Relaxed structures: AgHg2GaSe4

In AgHg2GaSe4, a fraction x of the Se atoms was replaced by S. Every composition used one cell of 8 atoms with 4 of these sites, and the atoms and the lattice relaxed.

AgHg2GaSe4 (I-42m), relaxed in BLYP (VASP):
{"group": "I-42m", "cell": {"a": 6.295, "c": 12.265}, "sites": [["Ag", "2a", 0, 0, 0], ["Ga", "2b", 0, 0, 0.5], ["Hg", "4d", 0, 0.5, 0.25], ["Se", "8i", 0.2344, 0.2344, 0.6143]]}

AgHg2GaSe4 (I-42m), relaxed in optPBE-vdW (VASP):
{"group": "I-42m", "cell": {"a": 6.188, "c": 11.97}, "sites": [["Ag", "2a", 0, 0, 0], ["Ga", "2b", 0, 0, 0.5], ["Hg", "4d", 0, 0.5, 0.25], ["Se", "8i", 0.2353, 0.2353, 0.6143]]}

AgHg2GaSe4 (I-42m), relaxed in r2SCAN+D3(BJ) (our DFT code):
{"group": "I-42m", "cell": {"a": 6.062, "c": 11.627}, "sites": [["Ag", "2a", 0, 0, 0], ["Ga", "2b", 0, 0, 0.5], ["Hg", "4d", 0, 0.5, 0.25], ["Se", "8i", 0.2344, 0.2344, 0.6151]]}

AgHg2GaSe4 (I-42m), relaxed in TPSSh (VASP):
{"group": "I-42m", "cell": {"a": 6.126, "c": 11.79}, "sites": [["Ag", "2a", 0, 0, 0], ["Ga", "2b", 0, 0, 0.5], ["Hg", "4d", 0, 0.5, 0.25], ["Se", "8i", 0.2335, 0.2335, 0.6149]]}

AgHg2GaSe4 (I-42m), relaxed in LDA (CP2K):
{"group": "I-42m", "cell": {"a": 5.963, "c": 11.655}, "sites": [["Ag", "2a", 0, 0, 0], ["Ga", "2b", 0, 0, 0.5], ["Hg", "4d", 0, 0.5, 0.25], ["Se", "8i", 0.2382, 0.2382, 0.6152]]}

AgHg2GaSe2S2 (Fmm2), relaxed in BLYP (VASP):
{"group": "Fmm2", "cell": {"a": 8.671, "b": 8.733, "c": 11.955}, "sites": [["Ag", "4a", 0, 0, 0.0091], ["Ga", "4a", 0, 0, 0.5041], ["Hg", "8b", 0.25, 0.25, 0.2439], ["S", "8d", 0.2283, 0, 0.6136], ["Se", "8c", 0, 0.2363, 0.386]]}

AgHg2GaSe2S2 (Fmm2), relaxed in optPBE-vdW (VASP):
{"group": "Fmm2", "cell": {"a": 8.525, "b": 8.581, "c": 11.677}, "sites": [["Ag", "4a", 0, 0, 0.0131], ["Ga", "4a", 0, 0, 0.5023], ["Hg", "8b", 0.25, 0.25, 0.243], ["S", "8d", 0.2284, 0, 0.6135], ["Se", "8c", 0, 0.2385, 0.3858]]}

AgHg2GaSe2S2 (Fmm2), relaxed in r2SCAN+D3(BJ) (our DFT code):
{"group": "Fmm2", "cell": {"a": 8.369, "b": 8.409, "c": 11.35}, "sites": [["Ag", "4a", 0, 0, 0.0143], ["Ga", "4a", 0, 0, 0.5019], ["Hg", "8b", 0.25, 0.25, 0.2425], ["S", "8d", 0.2276, 0, 0.6144], ["Se", "8c", 0, 0.238, 0.3851]]}

AgHg2GaSe2S2 (Fmm2), relaxed in TPSSh (VASP):
{"group": "Fmm2", "cell": {"a": 8.465, "b": 8.51, "c": 11.497}, "sites": [["Ag", "4a", 0, 0, 0.011], ["Ga", "4a", 0, 0, 0.5033], ["Hg", "8b", 0.25, 0.25, 0.2432], ["S", "8d", 0.2273, 0, 0.6144], ["Se", "8c", 0, 0.236, 0.3853]]}

AgHg2GaSe2S2 (Fmm2), relaxed in LDA (CP2K):
{"group": "Fmm2", "cell": {"a": 8.209, "b": 8.274, "c": 11.383}, "sites": [["Ag", "4a", 0, 0, 0.0132], ["Ga", "4a", 0, 0, 0.502], ["Hg", "8b", 0.25, 0.25, 0.2425], ["S", "8d", 0.232, 0, 0.6146], ["Se", "8c", 0, 0.2416, 0.3853]]}

AgHg2GaS4 (I-42m), relaxed in optPBE-vdW (VASP):
{"group": "I-42m", "cell": {"a": 5.92, "c": 11.349}, "sites": [["Ag", "2a", 0, 0, 0], ["Ga", "2b", 0, 0, 0.5], ["Hg", "4d", 0, 0.5, 0.25], ["S", "8i", 0.2312, 0.2312, 0.6134]]}

AgHg2GaS4 (I-42m), relaxed in r2SCAN+D3(BJ) (our DFT code):
{"group": "I-42m", "cell": {"a": 5.813, "c": 11.053}, "sites": [["Ag", "2a", 0, 0, 0], ["Ga", "2b", 0, 0, 0.5], ["Hg", "4d", 0, 0.5, 0.25], ["S", "8i", 0.2309, 0.2309, 0.6143]]}
